Relaxed surfaces of PLi7Zn2 (R3m)

Miller indices refer to the conventional cell with roughly a = 4.3 Å, c = 27.0 Å. A slab's termination, or an adsorbate's site, needn't be the most stable one. Unless it was free, the lattice is the bulk crystal's, which may come from another functional.

A (0001) slab (14 Li, 2 P and 4 Zn atoms), relaxed in PBEsol with the first 10 atoms held:
20
Lattice="4.2929 0 0 -2.1465 3.7178 0 0 0 30.6966" pbc="T T F"
Li 2.146 1.239 11.419
Li 0 0 12.317
Li 0 2.479 13.297
P 2.146 1.239 13.956
Li 0 0 14.838
Li 0 2.479 15.859
Li 2.146 1.239 16.521
Zn 0 0 17.645
Zn 0 2.479 18.406
Li 2.146 1.239 19.038
Li 0 0 6.806
Li 0 2.479 7.873
Zn 2.146 1.239 8.746
Zn 0 0 9.477
Li 0 2.479 10.287
Li 0 0 20.224
Li 0 2.479 21.317
Li 2.146 1.239 22.494
P 0 0 22.676
Li 0 2.479 23.769

A (0001) slab (28 Li, 4 P and 8 Zn atoms), relaxed in PBEsol with the first 20 atoms held:
40
Lattice="4.2929 0 0 0 7.4356 0 0 0 31.7176" pbc="T T F"
Zn 0 0 12.358
Zn 2.146 3.718 12.358
Zn 0 2.479 13.118
Zn 2.146 6.196 13.118
Li 2.146 1.239 13.75
Li 0 4.957 13.75
Li 0 0 14.96
Li 2.146 3.718 14.96
Li 0 2.479 15.859
Li 2.146 6.196 15.859
Li 2.146 1.239 16.839
Li 0 4.957 16.839
P 0 0 17.497
P 2.146 3.718 17.497
Li 0 2.479 18.379
Li 2.146 6.196 18.379
Li 2.146 1.239 19.4
Li 0 4.957 19.4
Li 0 0 20.062
Li 2.146 3.718 20.062
Li 0 0.007 7.411
Li 0 2.658 7.843
Li 2.146 5.996 7.997
P 2.146 1.113 8.526
P 0 5.016 8.819
Li 2.146 3.638 9.209
Li 0 0.01 9.707
Li 0 2.647 10.51
Li 2.146 6.019 10.465
Li 2.146 1.207 11.162
Li 0 5 11.311
Zn 0 2.47 21.218
Zn 2.146 6.187 21.225
Zn 2.146 1.192 21.903
Zn 0 4.974 21.931
Li 2.146 3.627 22.463
Li 0 0.055 22.802
Li 0 3.087 23.908
Li 2.146 5.795 23.897
Li 2.146 1.27 24.647

A (10-14) slab (28 Li, 4 P and 8 Zn atoms), relaxed in PBEsol with the first 16 atoms held:
40
Lattice="4.2929 0 0 0 10.1252 0 0 0 26.3864" pbc="T T F"
Zn 0 1.932 10.905
Li 0 7.053 10.873
Zn 2.146 3.202 11.613
P 2.146 8.233 11.631
Li 0 9.609 12.28
Li 0 4.359 12.385
Li 2.146 0.981 12.86
Li 2.146 6.021 12.873
Li 0 7.411 13.514
Li 0 2.165 13.617
Zn 2.146 3.752 14.147
Li 2.146 8.873 14.114
Zn 0 5.022 14.855
P 0 10.054 14.873
Li 2.146 1.304 15.521
Li 2.146 6.18 15.626
Li 0 1.437 6.141
Li 0 8.592 7.08
Li 2.146 5.77 7.429
Zn 2.146 0.247 7.613
P 0 6.514 8.521
Zn 0 1.109 8.562
Li 2.146 7.891 8.938
Li 2.146 2.554 8.969
Li 0 4.177 9.37
Li 0 9.052 9.716
Li 2.146 5.668 10.174
Li 2.146 0.362 10.373
Li 0 2.714 16.203
Li 0 7.865 16.203
Li 2.146 9.354 16.648
Li 2.146 3.989 16.817
Li 0 0.459 17.48
Zn 0 5.549 17.471
P 2.146 1.775 17.948
Zn 2.146 7.11 17.948
Li 0 2.763 18.828
Li 2.146 4.893 19.267
Li 2.146 9.832 19.318
Li 0 7.456 19.367
